Relaxed structures from a DFT study of these cases:
- an O vacancy with added 2 F near the interface of monoclinic HfO2(001) on amorphous SiO2
- an O vacancy near the interface of monoclinic HfO2(001) on amorphous SiO2

They can include metastable forms and reference structures, such as a clean host or a free molecule. Learned potentials proposed many of the starting structures, and made any amorphous part.

A periodic cell (F2Hf50O177Si39, charge -2), relaxed in HSE06:
268
Lattice="11.4649 0 0 0.1224 11.5557 0 0 0 26.6217" pbc="T T T"
O 10.512 1.846 0.106
O 0.54 4.096 0.052
O 2.883 8.66 0.095
O 7.95 8.837 0.09
O 3.47 11.341 0.081
O 1.187 6.75 0.21
O 6.199 4.17 0.301
O 2.8 2.316 0.514
O 9.644 5.316 0.496
O 0.597 9.329 0.521
O 7.467 0.263 0.633
Hf 5.698 11.417 0.7
O 5.452 7.033 0.771
Hf 3.543 6.799 0.977
Hf 10.008 9.03 0.981
Hf 0.801 2.247 1.225
Hf 7.79 4.497 1.256
Hf 9.141 0.798 1.418
Hf 4.765 3.212 1.396
Hf 0.147 5.601 1.588
Hf 2.43 10.121 1.559
O 3.644 4.909 1.744
Hf 6.838 7.996 1.676
O 1.216 0.332 1.766
O 8.338 2.693 1.805
O 5.882 9.739 1.879
O 10.644 7.365 1.99
O 5.5 1.461 2.354
O 10.153 10.701 2.398
O 0.936 3.793 2.536
O 7.769 6.181 2.454
O 3.314 8.379 2.564
O 10.845 1.761 2.728
O 8.637 8.684 2.706
O 6.33 4.029 2.818
O 1.72 6.291 2.792
O 3.898 10.986 2.757
O 3.59 2.878 3.225
O 10.354 5.136 3.216
O 8.183 0.58 3.295
O 1.287 9.765 3.272
O 5.926 7.604 3.493
Hf 0.243 0.026 3.661
Hf 7.181 2.313 3.701
Hf 2.653 4.637 3.695
Hf 9.521 6.993 3.714
Hf 4.872 9.372 3.749
Hf 4.005 1.072 4.037
Hf 1.805 7.951 4.14
Hf 8.695 10.312 4.114
Hf 10.891 3.37 4.162
Hf 6.349 5.703 4.183
O 1.971 0.823 4.382
O 6.683 10.066 4.439
O 8.888 3.076 4.48
O 4.354 5.415 4.454
O 11.26 7.586 4.54
O 5.904 1.337 5.03
O 10.584 10.58 5.037
O 1.348 3.662 5.083
O 8.255 5.955 5.103
O 3.686 8.277 5.149
O 11.189 1.493 5.313
O 8.99 8.408 5.348
O 4.411 10.751 5.327
O 6.645 3.8 5.373
O 2.107 6.102 5.387
O 3.637 2.056 5.894
O 10.538 4.394 5.945
O 1.405 8.977 5.914
O 8.319 11.282 5.939
O 5.992 6.592 6.04
Hf 1.629 1.766 6.281
Hf 10.887 8.646 6.342
Hf 6.311 10.979 6.307
Hf 8.517 4.072 6.355
Hf 3.963 6.376 6.376
Hf 9.94 0.446 6.726
Hf 5.362 2.77 6.73
Hf 0.816 5.091 6.792
Hf 7.734 7.362 6.797
Hf 3.153 9.678 6.751
O 6.724 9.121 7.048
O 2.16 11.458 6.992
O 8.972 2.239 7.074
O 4.404 4.55 7.11
O 11.354 6.882 7.201
O 10.925 10.291 7.631
O 6.257 1.063 7.655
O 1.697 3.372 7.683
O 8.619 5.666 7.748
O 4.044 7.971 7.745
O 0.146 1.317 7.906
O 4.83 10.543 7.91
O 7.057 3.646 7.985
O 2.496 5.931 8.015
O 9.388 8.215 7.999
O 8.918 0.134 8.539
O 4.347 2.469 8.528
O 2.075 9.336 8.505
O 11.222 4.749 8.586
O 6.721 7.058 8.663
Hf 7.953 1.917 8.929
Hf 5.701 8.826 8.93
Hf 1.153 11.157 8.855
Hf 3.379 4.232 8.975
Hf 10.265 6.532 9.062
Hf 4.795 0.644 9.325
Hf 0.195 2.93 9.368
Hf 9.408 9.845 9.362
Hf 7.151 5.219 9.467
Hf 2.542 7.573 9.47
O 2.777 0.331 9.58
O 7.422 9.603 9.632
O 9.671 2.584 9.744
O 5.136 4.917 9.845
O 0.575 7.099 9.893
O 11.326 10.151 10.174
O 6.694 0.894 10.272
O 2.08 3.212 10.268
O 9.012 5.445 10.378
O 4.483 7.777 10.369
O 0.535 1.007 10.485
O 5.176 10.266 10.487
O 7.403 3.337 10.556
O 2.891 5.626 10.63
O 9.752 7.964 10.673
O 4.402 1.637 11.071
O 2.151 8.79 11.103
O 11.306 3.896 11.216
O 9.01 10.919 11.156
Hf 2.409 1.236 11.479
O 6.755 6.116 11.487
Hf 9.237 3.601 11.638
Hf 7.051 10.47 11.587
Hf 4.761 5.894 11.656
Hf 0.18 8.237 11.697
Hf 10.844 11.463 11.764
Hf 3.937 9.45 11.913
Hf 6.276 2.201 11.976
Hf 1.587 4.591 12.017
F 9.837 1.704 12.23
O 3.014 11.111 12.213
Hf 8.466 7.047 12.333
O 7.53 8.734 12.257
O 5.076 3.913 12.54
O 1.502 6.843 12.563
O 11.071 9.798 12.706
O 2.594 2.898 12.793
O 6.745 0.478 12.919
O 4.05 7.621 12.949
O 9.365 5.069 13.01
O 0.691 0.644 13.117
O 7.805 2.987 13.077
O 10.544 7.116 13.133
O 5.412 10.242 13.132
O 3.295 5.344 13.29
O 4.877 1.718 13.623
Si 4.02 3.142 13.561
O 0.48 4.777 13.613
Si 2.752 6.846 13.579
Si 10.63 5.63 13.896
Si 5.397 0.085 14.073
O 1.669 9.826 14.211
O 8.097 7.026 14.306
Si 0.882 11.286 14.437
F 9.848 3.073 14.568
Si 8.241 3.436 14.831
O 4.113 11.293 14.903
O 2.362 7.415 15.041
O 3.723 3.489 15.075
O 10.874 11.005 15.09
O 6.303 0.193 15.432
O 10.553 5.617 15.509
Si 1.772 8.856 15.513
O 1.627 0.408 15.637
O 9.138 9.027 15.63
O 8.023 2.053 15.786
Si 8.24 7.668 15.752
O 0.28 8.761 16.113
Si 10.473 9.788 16.078
Si 3.114 11.208 16.115
Si 6.738 1.382 16.424
O 6.78 7.989 16.356
O 2.762 9.652 16.515
Si 4.329 3.504 16.554
O 5.586 2.525 16.668
O 4.614 5.069 16.829
O 8.884 6.782 16.979
Si 10.203 5.87 17.056
O 3.491 0.374 17.469
O 3.162 3.011 17.568
O 4.548 7.642 17.572
O 10.246 10.372 17.561
O 11.442 6.69 17.707
Si 6.031 8.29 17.731
O 7.003 0.749 17.904
Si 4.09 6.129 17.917
O 6.147 9.867 17.968
O 10.041 4.625 18.134
O 2.5 6.07 18.083
Si 2.969 1.617 18.347
O 1.417 1.407 18.734
Si 1.112 6.421 18.802
Si 6.9 11.007 18.823
O 6.614 7.615 19.106
Si 9.967 10.551 19.121
O 4.819 5.685 19.294
O 8.366 10.56 19.398
O 10.559 0.354 19.62
Si 10.69 4.357 19.616
O 3.909 1.669 19.655
O 0.608 5.195 19.729
O 1.323 7.732 19.706
Si 0.291 1.395 19.889
O 11.037 2.825 19.934
Si 6.061 6.409 20.012
O 10.687 9.35 19.955
O 5.867 11.269 20.047
O 7.277 5.394 20.277
Si 0.673 8.93 20.536
O 1.738 10.161 20.507
Si 4.734 0.776 20.704
O 9.722 4.825 20.834
O 1.069 1.016 21.287
O 5.743 1.76 21.485
Si 8.271 4.994 21.48
O 5.456 6.849 21.466
O 3.583 0.049 21.621
Si 2.114 11.271 21.639
O 5.196 4.232 22.013
O 7.712 3.586 22.117
O 0.507 8.484 22.09
Si 6.206 3.015 22.353
Si 5.028 5.746 22.567
O 8.267 6.194 22.602
O 3.544 5.877 23.129
O 1.665 10.62 23.075
Si 0.714 9.334 23.442
O 6.009 5.895 23.843
O 6.058 2.474 23.883
Si 7.42 6.639 23.929
O 10.74 9.801 23.982
O 7.161 8.205 24.213
O 10.153 0.707 24.336
O 11.241 2.998 24.421
O 1.74 4.655 24.368
O 8.268 10.462 24.51
O 3.538 1.463 24.591
Si 3.236 5.193 24.575
O 1.327 8.412 24.612
O 10.757 5.525 24.748
Si 9.798 10.787 24.818
Si 4.822 2.449 24.901
O 4.178 3.918 24.928
Si 0.354 4.365 25.067
Si 11.11 1.624 25.212
O 8.196 6.053 25.223
Si 7.28 9.429 25.29
O 1.148 1.095 25.671
O 3.447 6.23 25.73
O 5.948 10.201 25.721
Si 9.713 6.234 25.753
Si 2.783 1.116 25.984
O 10.165 7.737 26.004
Si 1.384 8.232 26.209
O 5.23 1.848 26.366
O 9.974 10.782 26.429

A periodic cell (FHf50O178Si39, charge -1), relaxed in r2SCAN:
268
Lattice="11.4649 0 0 0.1224 11.5557 0 0 0 26.6217" pbc="T T T"
O 10.499 1.847 0.111
O 0.539 4.082 0.061
O 2.876 8.635 0.072
O 7.938 8.844 0.127
O 3.442 11.315 0.089
O 6.14 4.165 0.31
O 1.208 6.705 0.266
O 2.781 2.284 0.507
O 9.636 5.288 0.537
O 0.586 9.283 0.514
O 7.456 0.257 0.638
O 5.476 7.008 0.745
Hf 5.684 11.412 0.669
Hf 3.562 6.772 0.926
Hf 9.993 9.012 0.986
Hf 0.782 2.225 1.216
Hf 7.75 4.491 1.246
Hf 9.137 0.785 1.403
Hf 4.711 3.186 1.376
Hf 2.401 10.086 1.538
Hf 0.124 5.564 1.598
Hf 6.82 7.995 1.684
O 1.18 0.299 1.773
O 8.303 2.687 1.813
O 3.602 4.903 1.756
O 5.834 9.727 1.881
O 10.625 7.344 2.015
O 5.463 1.445 2.362
O 10.128 10.684 2.419
O 7.743 6.163 2.472
O 0.904 3.759 2.552
O 3.279 8.34 2.56
O 10.811 1.738 2.745
O 8.609 8.667 2.733
O 6.288 4.02 2.829
O 3.838 10.959 2.788
O 1.645 6.252 2.867
O 3.533 2.847 3.226
O 10.314 5.106 3.248
O 8.141 0.558 3.293
O 1.243 9.727 3.274
O 5.878 7.577 3.499
Hf 7.138 2.291 3.686
Hf 2.613 4.613 3.707
Hf 9.488 6.965 3.718
Hf 4.824 9.348 3.747
Hf 0.332 11.549 3.656
Hf 3.967 1.05 4.026
Hf 1.765 7.925 4.132
Hf 8.663 10.302 4.103
Hf 10.853 3.344 4.161
Hf 6.312 5.685 4.177
O 1.93 0.787 4.41
O 8.847 3.034 4.512
O 4.315 5.385 4.484
O 6.645 10.032 4.453
O 11.219 7.554 4.575
O 5.86 1.31 5.035
O 1.304 3.632 5.109
O 8.215 5.922 5.126
O 10.544 10.546 5.057
O 3.641 8.244 5.16
O 11.143 1.463 5.345
O 6.594 3.777 5.394
O 2.061 6.073 5.44
O 8.94 8.382 5.38
O 4.365 10.72 5.354
O 3.589 2.044 5.905
O 1.357 8.966 5.929
O 8.273 11.287 5.939
O 10.493 4.372 5.974
O 5.951 6.583 6.062
Hf 1.586 1.732 6.29
Hf 10.843 8.616 6.348
Hf 6.271 10.952 6.301
Hf 8.472 4.05 6.356
Hf 3.922 6.349 6.39
Hf 9.899 0.412 6.719
Hf 5.312 2.742 6.72
Hf 3.102 9.646 6.748
Hf 0.768 5.057 6.798
Hf 7.695 7.339 6.796
O 2.133 11.44 7.043
O 8.958 2.228 7.133
O 4.361 4.526 7.149
O 6.699 9.111 7.097
O 11.312 6.852 7.243
O 6.205 1.04 7.661
O 1.647 3.346 7.719
O 10.877 10.27 7.653
O 8.572 5.645 7.782
O 3.999 7.95 7.772
O 4.774 10.514 7.942
O 0.095 1.287 7.954
O 7.008 3.62 8.005
O 9.343 8.19 8.032
O 2.444 5.91 8.062
O 8.83 0.083 8.534
O 4.27 2.422 8.543
O 2.005 9.294 8.518
O 11.152 4.706 8.637
O 6.664 7.029 8.697
Hf 7.904 1.869 8.915
Hf 1.085 11.111 8.884
Hf 3.318 4.201 8.991
Hf 5.662 8.802 8.953
Hf 10.226 6.515 9.076
Hf 4.699 0.594 9.295
Hf 0.158 2.889 9.382
Hf 9.378 9.823 9.366
Hf 7.091 5.198 9.452
Hf 2.496 7.551 9.467
O 2.702 0.249 9.673
O 7.383 9.554 9.712
O 9.631 2.446 9.865
O 5.085 4.873 9.875
O 0.529 7.095 9.929
O 11.263 10.123 10.211
O 6.584 0.835 10.261
O 2.022 3.167 10.314
O 8.959 5.391 10.424
O 4.43 7.724 10.397
O 0.453 0.987 10.545
O 7.327 3.286 10.548
O 5.13 10.227 10.529
O 2.827 5.593 10.663
O 9.685 7.932 10.708
O 4.312 1.621 11.076
O 2.115 8.834 11.122
O 8.965 10.937 11.15
O 11.253 3.854 11.273
Hf 2.307 1.207 11.54
O 6.701 6.084 11.516
Hf 9.213 3.613 11.607
Hf 7.05 10.456 11.614
Hf 4.697 5.9 11.659
Hf 0.117 8.245 11.715
Hf 6.121 2.188 11.815
Hf 10.753 11.522 11.84
Hf 3.859 9.459 11.922
Hf 1.552 4.579 12.061
Hf 8.405 7.007 12.343
O 7.489 8.728 12.326
O 3.037 11.144 12.355
O 4.998 3.838 12.536
O 1.464 6.881 12.598
O 11.005 9.823 12.717
O 9.636 1.651 12.783
O 7.211 0.659 12.877
O 2.535 2.879 12.865
O 4.022 7.685 13
O 0.705 0.671 13.129
O 7.605 3.061 13.058
O 9.351 4.917 13.105
O 10.47 7.055 13.126
O 5.449 10.487 13.125
O 3.276 5.38 13.311
O 4.764 1.563 13.622
Si 3.986 3.07 13.592
Si 2.721 6.883 13.614
Si 8.253 1.693 13.65
O 0.466 4.778 13.672
Si 10.579 5.593 13.942
Si 5.022 0.023 14.291
O 8.045 6.915 14.306
O 1.633 9.868 14.253
Si 0.859 11.329 14.47
O 10.812 11.068 15.046
O 3.848 3.446 15.113
O 2.328 7.443 15.079
O 3.942 11.019 15.176
O 8.232 1.664 15.267
O 8.917 9.181 15.311
O 6.166 0.247 15.392
O 10.401 5.469 15.539
Si 1.582 8.824 15.512
O 1.549 0.477 15.694
Si 8.204 7.745 15.665
O 11.472 8.613 15.768
Si 10.309 9.759 15.89
Si 6.919 1.39 16.241
O 6.75 7.905 16.33
O 6.036 2.755 16.4
Si 2.869 11.157 16.375
Si 4.619 3.566 16.527
O 4.764 5.164 16.738
O 2.331 9.638 16.709
O 9.071 7.098 16.894
Si 10.257 6.015 17.059
O 10.127 10.113 17.425
O 0.186 6.684 17.541
O 3.643 2.954 17.63
O 4.604 7.724 17.635
O 3.344 0.335 17.658
O 7.249 0.788 17.695
Si 6.122 8.322 17.75
Si 4.211 6.163 17.902
O 6.398 9.899 17.861
O 2.632 6.039 18.104
O 9.918 4.91 18.208
Si 3.062 1.716 18.508
Si 7.123 11.077 18.713
O 1.519 1.891 18.798
Si 1.211 6.418 18.765
Si 10.15 10.655 18.946
O 10.761 0.502 18.96
O 6.708 7.652 19.124
O 5.002 5.651 19.218
O 8.56 10.7 19.358
Si 10.66 4.446 19.617
O 0.64 5.194 19.644
O 10.797 2.882 19.727
O 1.351 7.735 19.666
Si 0.264 1.521 19.85
O 4.017 1.669 19.798
O 10.956 9.588 19.87
O 6.042 11.367 19.867
Si 6.177 6.41 20.018
O 7.408 5.428 20.317
Si 0.852 9.01 20.514
O 2.125 10.027 20.581
Si 4.962 0.776 20.731
O 9.841 4.958 20.938
O 0.699 1.011 21.238
O 5.504 6.801 21.45
O 6.027 1.74 21.467
Si 8.376 5.056 21.561
O 4.108 11.514 21.74
Si 3.007 10.345 21.909
O 5.262 4.178 21.973
O 0.537 8.552 22.053
O 7.814 3.658 22.219
F 3.89 9.044 22.161
Si 6.324 3.019 22.374
Si 5.055 5.688 22.532
O 8.309 6.25 22.69
O 3.561 5.8 23.079
O 2.014 10.381 23.217
Si 0.827 9.282 23.462
O 6.007 5.82 23.841
O 6.074 2.466 23.894
Si 7.39 6.604 23.988
O 10.925 9.889 24.054
O 7.09 8.157 24.282
O 10.065 0.733 24.369
O 11.226 3.004 24.422
O 1.718 4.686 24.372
Si 3.236 5.165 24.538
O 8.343 10.349 24.497
O 3.545 1.414 24.588
O 1.266 8.214 24.609
O 10.722 5.514 24.775
Si 9.848 10.774 24.829
Si 4.819 2.418 24.886
O 4.146 3.876 24.939
Si 0.341 4.364 25.068
Si 11.084 1.626 25.192
O 8.139 6.013 25.311
Si 7.292 9.407 25.297
O 1.118 1.072 25.667
O 3.473 6.215 25.692
O 5.971 10.223 25.703
Si 9.678 6.205 25.785
Si 2.753 1.081 25.959
O 10.128 7.714 26.028
Si 1.373 8.17 26.204
O 5.23 1.826 26.367
O 9.974 10.776 26.459

A periodic cell (FHf50O178Si39, charge +1), relaxed in r2SCAN:
268
Lattice="11.4649 0 0 0.1224 11.5557 0 0 0 26.6217" pbc="T T T"
O 0.531 4.08 0.05
O 10.503 1.83 0.1
O 2.882 8.643 0.089
O 7.94 8.85 0.111
O 3.455 11.32 0.082
O 1.169 6.723 0.197
O 6.15 4.165 0.292
O 2.769 2.3 0.493
O 9.645 5.302 0.529
O 0.588 9.311 0.513
O 7.457 0.255 0.612
O 5.469 7.015 0.742
Hf 5.679 11.413 0.704
Hf 3.563 6.783 0.956
Hf 9.993 9.02 0.982
Hf 0.782 2.237 1.231
Hf 7.756 4.496 1.238
Hf 9.121 0.796 1.408
Hf 4.73 3.199 1.388
Hf 0.132 5.582 1.59
Hf 2.413 10.103 1.555
O 3.615 4.902 1.746
Hf 6.827 7.99 1.683
O 1.198 0.318 1.771
O 8.312 2.692 1.803
O 5.861 9.731 1.887
O 10.631 7.356 1.995
O 5.476 1.448 2.353
O 10.131 10.691 2.389
O 0.914 3.773 2.545
O 7.75 6.166 2.461
O 3.295 8.354 2.562
O 10.815 1.747 2.74
O 8.617 8.67 2.723
O 6.294 4.021 2.816
O 1.679 6.273 2.819
O 3.867 10.97 2.77
O 3.543 2.854 3.224
O 10.331 5.118 3.233
O 8.141 0.56 3.282
O 1.252 9.739 3.269
O 5.887 7.58 3.491
Hf 0.215 0.004 3.657
Hf 7.145 2.299 3.69
Hf 2.621 4.621 3.703
Hf 9.496 6.971 3.716
Hf 4.839 9.351 3.751
Hf 3.974 1.057 4.03
Hf 1.775 7.933 4.131
Hf 8.669 10.304 4.1
Hf 10.861 3.354 4.161
Hf 6.32 5.688 4.175
O 1.939 0.784 4.407
O 8.857 3.039 4.502
O 4.324 5.391 4.473
O 6.657 10.027 4.457
O 11.231 7.557 4.562
O 5.867 1.316 5.03
O 10.551 10.552 5.043
O 1.314 3.637 5.101
O 8.225 5.929 5.114
O 3.651 8.249 5.157
O 11.153 1.469 5.339
O 4.375 10.726 5.348
O 6.602 3.782 5.381
O 2.066 6.08 5.416
O 8.954 8.388 5.376
O 3.596 2.045 5.902
O 1.365 8.973 5.919
O 8.282 11.299 5.926
O 10.5 4.381 5.963
O 5.959 6.592 6.052
Hf 1.594 1.733 6.29
Hf 8.48 4.054 6.349
Hf 10.855 8.617 6.347
Hf 6.282 10.957 6.299
Hf 3.93 6.356 6.381
Hf 9.908 0.413 6.712
Hf 5.319 2.748 6.715
Hf 3.109 9.651 6.746
Hf 0.777 5.061 6.789
Hf 7.704 7.345 6.791
O 2.142 11.444 7.046
O 8.97 2.231 7.127
O 4.365 4.529 7.137
O 6.72 9.124 7.105
O 11.322 6.855 7.239
O 10.883 10.272 7.648
O 6.212 1.044 7.656
O 1.654 3.347 7.711
O 8.576 5.649 7.767
O 4.005 7.954 7.766
O 4.782 10.515 7.936
O 0.102 1.284 7.954
O 7.015 3.622 7.989
O 2.446 5.914 8.046
O 9.353 8.188 8.042
O 8.824 0.072 8.523
O 4.278 2.425 8.541
O 2.003 9.292 8.509
O 11.157 4.703 8.624
O 6.664 7.03 8.682
Hf 7.909 1.866 8.899
Hf 5.666 8.803 8.946
Hf 1.087 11.105 8.882
Hf 3.322 4.204 8.977
Hf 10.234 6.509 9.075
Hf 4.704 0.591 9.285
Hf 0.165 2.889 9.37
Hf 7.098 5.202 9.427
Hf 9.378 9.826 9.363
Hf 2.49 7.551 9.457
O 2.708 0.237 9.677
O 7.393 9.521 9.74
O 9.639 2.43 9.858
O 5.091 4.889 9.857
O 0.528 7.093 9.938
O 11.259 10.115 10.216
O 6.592 0.829 10.253
O 2.027 3.168 10.305
O 8.961 5.372 10.393
O 4.426 7.729 10.391
O 7.329 3.283 10.526
O 5.137 10.226 10.523
O 0.463 0.983 10.555
O 2.824 5.599 10.646
O 9.688 7.905 10.747
O 4.316 1.61 11.075
O 2.108 8.839 11.116
O 8.97 10.942 11.15
O 11.255 3.863 11.258
Hf 2.317 1.201 11.531
O 6.714 6.11 11.511
Hf 9.213 3.613 11.571
Hf 4.709 5.918 11.627
Hf 7.06 10.444 11.615
Hf 0.113 8.246 11.727
Hf 6.131 2.187 11.789
Hf 10.757 11.522 11.837
Hf 3.849 9.466 11.904
Hf 1.553 4.585 12.032
Hf 8.408 7.012 12.368
O 7.527 8.747 12.394
O 3.021 11.142 12.378
O 5.007 3.848 12.484
O 1.463 6.891 12.607
O 11.015 9.831 12.742
O 9.642 1.648 12.786
O 2.531 2.884 12.848
O 7.207 0.66 12.886
O 7.607 3.068 13.042
O 4.02 7.711 13.004
O 9.349 4.928 13.061
O 5.456 10.499 13.107
O 0.677 0.655 13.175
O 10.474 7.062 13.203
O 3.292 5.388 13.279
Si 3.991 3.098 13.534
O 4.768 1.591 13.612
Si 8.255 1.703 13.634
Si 2.733 6.883 13.602
O 0.48 4.777 13.666
Si 10.575 5.556 13.927
Si 5.03 0.049 14.249
O 1.618 9.832 14.296
O 8.041 6.869 14.356
Si 0.83 11.289 14.489
O 3.874 3.512 15.052
O 2.356 7.41 15.095
O 3.944 11.034 15.127
O 10.807 11.002 15.131
O 8.225 1.683 15.263
O 6.136 0.277 15.399
O 10.333 5.28 15.517
Si 1.633 8.791 15.548
O 8.971 9.066 15.486
O 1.526 0.432 15.732
Si 8.225 7.628 15.741
O 11.546 8.583 15.939
Si 10.356 9.696 15.984
Si 6.902 1.429 16.209
Si 2.896 11.136 16.329
O 6.036 2.804 16.395
Si 4.635 3.632 16.45
O 6.785 7.854 16.424
O 4.767 5.219 16.72
O 2.42 9.615 16.727
Si 10.229 5.785 17.037
O 9.051 6.884 16.967
O 3.603 3.018 17.527
O 0.186 6.441 17.469
O 10.187 10.112 17.536
O 3.385 0.344 17.616
O 7.198 0.844 17.695
O 4.589 7.761 17.67
Si 6.111 8.348 17.781
O 6.351 9.938 17.846
Si 4.239 6.189 17.905
O 9.986 4.667 18.239
O 2.663 6.047 18.167
Si 3.103 1.756 18.364
O 1.522 1.852 18.679
Si 1.188 6.309 18.705
Si 7.021 11.139 18.688
Si 10.03 10.654 19.015
O 10.749 0.458 19.178
O 5.044 5.672 19.207
O 6.674 7.747 19.197
O 8.46 10.78 19.38
O 1.142 7.712 19.54
Si 0.358 1.51 19.733
O 3.945 1.782 19.732
Si 10.692 4.388 19.701
O 0.663 5.152 19.698
O 5.913 11.415 19.838
O 10.993 2.837 20.046
Si 6.168 6.465 20.048
O 10.78 9.624 20.067
O 7.417 5.503 20.339
O 1.98 10.029 20.41
Si 0.596 8.809 20.514
F 3.152 9.186 20.496
Si 4.859 0.862 20.674
O 9.821 4.913 20.958
O 1.103 0.828 21.061
O 5.899 1.758 21.488
O 5.444 6.845 21.46
O 3.706 0.067 21.589
Si 8.348 5.065 21.585
Si 2.261 11.329 21.677
O 5.228 4.215 21.963
O 0.607 8.449 22.061
O 7.769 3.644 22.173
Si 6.269 3.045 22.384
Si 5.029 5.719 22.553
O 8.316 6.245 22.713
O 1.735 10.58 22.993
O 3.538 5.847 23.095
Si 0.741 9.316 23.442
O 6.009 5.832 23.833
O 6.056 2.486 23.893
O 10.768 9.822 23.899
Si 7.388 6.624 24.013
O 10.137 0.696 24.314
O 1.695 4.704 24.348
O 7.085 8.181 24.267
O 11.259 2.972 24.408
O 8.277 10.406 24.482
O 3.529 1.428 24.572
Si 3.21 5.189 24.556
O 1.345 8.404 24.603
O 10.69 5.487 24.75
Si 9.799 10.768 24.795
Si 4.803 2.437 24.898
O 4.129 3.894 24.901
Si 0.328 4.357 25.065
Si 11.1 1.601 25.205
O 8.133 6.034 25.328
Si 7.264 9.428 25.307
O 1.132 1.027 25.632
O 3.453 6.232 25.703
O 5.935 10.22 25.716
Si 9.684 6.217 25.782
Si 2.76 1.087 25.972
O 10.144 7.73 25.987
Si 1.382 8.209 26.216
O 5.208 1.836 26.363
O 9.988 10.754 26.401
